Relaxed structures from a DFT study of SiI3N(CH3)2 adsorbed on Si-terminated tetragonal WSi2(112)

They can include metastable forms and reference structures, such as a clean host or a free molecule. Learned potentials proposed many of the starting structures, and made any amorphous part.

A slab (C2H6I3NSi61W24), relaxed in rev-vdW-DF2 with the first 48 atoms held:
97
Lattice="12.8777 0 0 -3.2607 9.6582 0 0 0 27.5" pbc="T T F"
Si 3.079 3.092 6
Si 9.518 3.092 6
Si -0.154 6.311 6
Si 6.285 6.311 6
Si 3.051 9.531 6
Si 9.49 9.531 6
Si 5.51 2.3 6.67
Si 11.949 2.3 6.67
Si 2.276 5.519 6.67
Si 8.715 5.519 6.67
Si -0.957 8.739 6.67
Si 5.482 8.739 6.67
W 1.479 1.485 7.322
W 7.918 1.485 7.322
W 4.685 4.705 7.322
W 11.124 4.705 7.322
W 1.451 7.924 7.322
W 7.89 7.924 7.322
Si 3.887 0.671 7.973
Si 10.326 0.671 7.973
Si 0.654 3.89 7.973
Si 7.093 3.89 7.973
Si 3.86 7.109 7.973
Si 10.299 7.109 7.973
Si 3.085 3.098 8.643
Si 9.524 3.098 8.643
Si -0.148 6.317 8.643
Si 6.29 6.317 8.643
Si 3.057 9.537 8.643
Si 9.496 9.537 8.643
W 5.493 2.283 9.294
W 11.932 2.283 9.294
W 2.26 5.503 9.294
W 8.699 5.503 9.294
W -0.973 8.722 9.294
W 5.465 8.722 9.294
Si 1.462 1.468 9.946
Si 7.901 1.468 9.946
Si 4.668 4.688 9.946
Si 11.107 4.688 9.946
Si 1.435 7.907 9.946
Si 7.874 7.907 9.946
Si 3.893 0.676 10.616
Si 10.332 0.676 10.616
Si 0.66 3.896 10.616
Si 7.099 3.896 10.616
Si 3.866 7.115 10.616
Si 10.304 7.115 10.616
W 3.08 3.087 11.266
W 9.516 3.095 11.272
W -0.157 6.311 11.266
W 6.284 6.309 11.271
W 3.047 9.53 11.271
W 9.493 9.53 11.277
Si 5.504 2.298 11.89
Si 11.945 2.304 11.855
Si 2.274 5.516 11.883
Si 8.711 5.516 11.893
Si -0.96 8.733 11.887
Si 5.47 8.735 11.866
Si 1.474 1.466 12.75
Si 7.897 1.459 12.77
Si 4.668 4.675 12.77
Si 11.108 4.687 12.763
Si 1.433 7.896 12.763
Si 7.877 7.896 12.762
W 3.912 0.701 13.185
W 10.348 0.7 13.156
W 0.675 3.909 13.18
W 7.123 3.922 13.181
W 3.886 7.139 13.183
W 10.329 7.138 13.183
Si 3.086 3.06 13.874
Si 9.527 3.065 13.876
Si -0.146 6.278 13.872
Si 6.293 6.277 13.885
Si 3.052 9.5 13.885
Si 9.49 9.505 13.878
Si 5.65 8.684 14.345
Si 5.679 2.239 14.421
Si 12.066 2.219 14.408
Si 2.416 5.462 14.391
Si 8.852 5.477 14.429
Si -0.809 8.682 14.405
H 1.304 2.666 16.246
H -0.359 4.369 16.258
N -0.76 2.312 16.554
H 10.806 4.007 16.616
H 0.912 0.973 16.668
C 0.677 2.024 16.883
C -1.034 3.754 16.873
I 8.658 1.803 17.116
I 8.28 8.527 17.098
Si 11.007 1.226 17.542
H 0.876 2.248 17.942
H -0.847 3.949 17.939
I 11.477 1.672 19.938

A slab (C2H6I3NSi61W24), relaxed in rev-vdW-DF2 with the first 48 atoms held:
97
Lattice="12.8777 0 0 -3.2607 9.6582 0 0 0 27.5" pbc="T T F"
Si 3.079 3.092 6
Si 9.518 3.092 6
Si -0.154 6.311 6
Si 6.285 6.311 6
Si 3.051 9.531 6
Si 9.49 9.531 6
Si 5.51 2.3 6.67
Si 11.949 2.3 6.67
Si 2.276 5.519 6.67
Si 8.715 5.519 6.67
Si -0.957 8.739 6.67
Si 5.482 8.739 6.67
W 1.479 1.485 7.322
W 7.918 1.485 7.322
W 4.685 4.705 7.322
W 11.124 4.705 7.322
W 1.451 7.924 7.322
W 7.89 7.924 7.322
Si 3.887 0.671 7.973
Si 10.326 0.671 7.973
Si 0.654 3.89 7.973
Si 7.093 3.89 7.973
Si 3.86 7.109 7.973
Si 10.299 7.109 7.973
Si 3.085 3.098 8.643
Si 9.524 3.098 8.643
Si -0.148 6.317 8.643
Si 6.29 6.317 8.643
Si 3.057 9.537 8.643
Si 9.496 9.537 8.643
W 5.493 2.283 9.294
W 11.932 2.283 9.294
W 2.26 5.503 9.294
W 8.699 5.503 9.294
W -0.973 8.722 9.294
W 5.465 8.722 9.294
Si 1.462 1.468 9.946
Si 7.901 1.468 9.946
Si 4.668 4.688 9.946
Si 11.107 4.688 9.946
Si 1.435 7.907 9.946
Si 7.874 7.907 9.946
Si 3.893 0.676 10.616
Si 10.332 0.676 10.616
Si 0.66 3.896 10.616
Si 7.099 3.896 10.616
Si 3.866 7.115 10.616
Si 10.304 7.115 10.616
W 3.08 3.091 11.275
W 9.516 3.09 11.269
W -0.156 6.312 11.271
W 6.285 6.307 11.263
W 3.047 9.53 11.264
W 9.489 9.529 11.271
Si 5.507 2.295 11.89
Si 11.938 2.297 11.881
Si 2.272 5.522 11.868
Si 8.71 5.516 11.887
Si -0.963 8.737 11.888
Si 5.478 8.736 11.88
Si 1.461 1.457 12.765
Si 7.902 1.458 12.761
Si 4.684 4.686 12.752
Si 11.102 4.675 12.771
Si 1.439 7.906 12.761
Si 7.873 7.895 12.765
W 3.917 0.702 13.184
W 10.352 0.699 13.18
W 0.679 3.921 13.168
W 7.121 3.92 13.18
W 3.885 7.136 13.175
W 10.327 7.141 13.182
Si 3.092 3.065 13.868
Si 9.522 3.06 13.883
Si -0.142 6.285 13.866
Si 6.288 6.281 13.874
Si 3.061 9.493 13.873
Si 9.495 9.495 13.885
Si 5.683 2.227 14.416
Si 12.121 2.233 14.386
Si 2.428 5.435 14.406
Si 8.87 5.463 14.41
Si -0.794 8.681 14.409
Si 5.631 8.679 14.386
H 1.622 3.019 16.399
H -0.053 4.676 16.403
H 3.301 3.378 16.911
N 1.973 5.048 16.854
H 0.294 6.365 16.883
C 2.243 3.608 17.093
C 0.53 5.312 17.086
I 5.366 5.579 17.237
I 2.461 8.454 17.292
Si 3.045 6.128 17.788
H 1.98 3.329 18.128
H 0.253 5.069 18.127
I 2.673 5.714 20.2

A slab (C2H6I3NSi61W24), relaxed in rev-vdW-DF2 with the first 48 atoms held:
97
Lattice="12.8777 0 0 -3.2607 9.6582 0 0 0 27.5" pbc="T T F"
Si 3.079 3.092 6
Si 9.518 3.092 6
Si -0.154 6.311 6
Si 6.285 6.311 6
Si 3.051 9.531 6
Si 9.49 9.531 6
Si 5.51 2.3 6.67
Si 11.949 2.3 6.67
Si 2.276 5.519 6.67
Si 8.715 5.519 6.67
Si -0.957 8.739 6.67
Si 5.482 8.739 6.67
W 1.479 1.485 7.322
W 7.918 1.485 7.322
W 4.685 4.705 7.322
W 11.124 4.705 7.322
W 1.451 7.924 7.322
W 7.89 7.924 7.322
Si 3.887 0.671 7.973
Si 10.326 0.671 7.973
Si 0.654 3.89 7.973
Si 7.093 3.89 7.973
Si 3.86 7.109 7.973
Si 10.299 7.109 7.973
Si 3.085 3.098 8.643
Si 9.524 3.098 8.643
Si -0.148 6.317 8.643
Si 6.29 6.317 8.643
Si 3.057 9.537 8.643
Si 9.496 9.537 8.643
W 5.493 2.283 9.294
W 11.932 2.283 9.294
W 2.26 5.503 9.294
W 8.699 5.503 9.294
W -0.973 8.722 9.294
W 5.465 8.722 9.294
Si 1.462 1.468 9.946
Si 7.901 1.468 9.946
Si 4.668 4.688 9.946
Si 11.107 4.688 9.946
Si 1.435 7.907 9.946
Si 7.874 7.907 9.946
Si 3.893 0.676 10.616
Si 10.332 0.676 10.616
Si 0.66 3.896 10.616
Si 7.099 3.896 10.616
Si 3.866 7.115 10.616
Si 10.304 7.115 10.616
W 3.078 3.095 11.267
W 9.518 3.088 11.263
W -0.156 6.31 11.269
W 6.282 6.31 11.266
W 3.052 9.533 11.279
W 9.49 9.529 11.267
Si 5.506 2.302 11.864
Si 11.945 2.297 11.886
Si 2.272 5.516 11.895
Si 8.711 5.517 11.883
Si -0.966 8.733 11.88
Si 5.478 8.731 11.883
Si 1.453 1.458 12.778
Si 7.913 1.472 12.751
Si 4.668 4.697 12.767
Si 11.103 4.676 12.762
Si 1.432 7.901 12.767
Si 7.871 7.897 12.769
W 3.909 0.695 13.165
W 10.355 0.7 13.17
W 0.681 3.92 13.184
W 7.115 3.911 13.183
W 3.887 7.139 13.175
W 10.326 7.135 13.186
Si 3.081 3.09 13.845
Si 9.514 3.065 13.875
Si -0.159 6.294 13.879
Si 6.287 6.289 13.879
Si 3.049 9.523 13.89
Si 9.484 9.512 13.881
Si 5.571 2.281 14.432
Si 12.035 2.296 14.413
Si 8.822 5.486 14.391
Si 2.316 5.581 14.437
Si -0.853 8.741 14.389
Si 5.573 8.732 14.392
H 4.765 4.447 16.226
H 3.12 2.81 16.411
H 3.523 1.074 16.537
N 5.193 2.409 16.612
H 6.462 4.129 16.691
C 3.766 2.075 16.915
C 5.417 3.863 16.896
I 8.609 1.877 17.081
I 2.467 8.648 17.227
Si 6.29 1.351 17.633
H 5.165 4.09 17.943
H 3.583 2.132 18
I 5.86 1.899 20.017

A slab (C2H6I3NSi61W24), relaxed in rev-vdW-DF2 with the first 48 atoms held:
97
Lattice="12.8777 0 0 -3.2607 9.6582 0 0 0 27.5" pbc="T T F"
Si 3.079 3.092 6
Si 9.518 3.092 6
Si -0.154 6.311 6
Si 6.285 6.311 6
Si 3.051 9.531 6
Si 9.49 9.531 6
Si 5.51 2.3 6.67
Si 11.949 2.3 6.67
Si 2.276 5.519 6.67
Si 8.715 5.519 6.67
Si -0.957 8.739 6.67
Si 5.482 8.739 6.67
W 1.479 1.485 7.322
W 7.918 1.485 7.322
W 4.685 4.705 7.322
W 11.124 4.705 7.322
W 1.451 7.924 7.322
W 7.89 7.924 7.322
Si 3.887 0.671 7.973
Si 10.326 0.671 7.973
Si 0.654 3.89 7.973
Si 7.093 3.89 7.973
Si 3.86 7.109 7.973
Si 10.299 7.109 7.973
Si 3.085 3.098 8.643
Si 9.524 3.098 8.643
Si -0.148 6.317 8.643
Si 6.29 6.317 8.643
Si 3.057 9.537 8.643
Si 9.496 9.537 8.643
W 5.493 2.283 9.294
W 11.932 2.283 9.294
W 2.26 5.503 9.294
W 8.699 5.503 9.294
W -0.973 8.722 9.294
W 5.465 8.722 9.294
Si 1.462 1.468 9.946
Si 7.901 1.468 9.946
Si 4.668 4.688 9.946
Si 11.107 4.688 9.946
Si 1.435 7.907 9.946
Si 7.874 7.907 9.946
Si 3.893 0.676 10.616
Si 10.332 0.676 10.616
Si 0.66 3.896 10.616
Si 7.099 3.896 10.616
Si 3.866 7.115 10.616
Si 10.304 7.115 10.616
W 3.076 3.091 11.272
W 9.515 3.087 11.27
W -0.156 6.309 11.271
W 6.28 6.309 11.266
W 3.052 9.528 11.282
W 9.488 9.528 11.27
Si 5.498 2.307 11.854
Si 11.943 2.299 11.885
Si 2.271 5.518 11.885
Si 8.714 5.52 11.874
Si -0.967 8.737 11.88
Si 5.479 8.732 11.891
Si 7.921 1.455 12.743
Si 1.46 1.454 12.764
Si 4.67 4.676 12.764
Si 11.108 4.673 12.771
Si 1.436 7.891 12.756
Si 7.874 7.895 12.759
W 3.913 0.703 13.172
W 10.356 0.702 13.179
W 0.684 3.923 13.18
W 7.125 3.927 13.175
W 3.892 7.14 13.184
W 10.327 7.142 13.181
Si 3.085 3.041 13.888
Si 9.526 3.057 13.883
Si -0.144 6.268 13.888
Si 6.29 6.266 13.882
Si 3.052 9.473 13.899
Si 9.498 9.491 13.886
Si 5.75 2.182 14.333
Si -0.736 2.218 14.398
Si 2.495 5.418 14.396
Si 8.875 5.463 14.372
Si -0.741 8.647 14.383
Si 5.697 8.639 14.412
H 9.281 1.586 16.657
H 9.987 3.88 16.928
H 7.733 1.028 17.331
I 4.926 1.925 17.339
C 8.588 1.693 17.509
I 5.995 5.788 17.476
N 8.158 3.09 17.605
C 9.289 4.005 17.774
H 8.951 5.05 17.785
Si 6.626 3.526 18.22
H 9.108 1.364 18.428
H 9.838 3.799 18.712
I 6.487 3.43 20.695
